Relaxed crystal structures

LaRhTe (F-43m), relaxed in r2SCANh:
{"group": "F-43m", "cell": {"a": 6.727}, "sites": [["La", "4a", 0, 0, 0], ["Rh", "4c", 0.25, 0.25, 0.25], ["Te", "4b", 0.5, 0.5, 0.5]]}

LaRhTe (P63/mmc), relaxed in r2SCANh:
{"group": "P6_3/mmc", "cell": {"a": 4.527, "c": 8.252}, "sites": [["La", "2a", 0, 0, 0], ["Rh", "2c", "1/3", "2/3", 0.25], ["Te", "2d", "1/3", "2/3", 0.75]]}
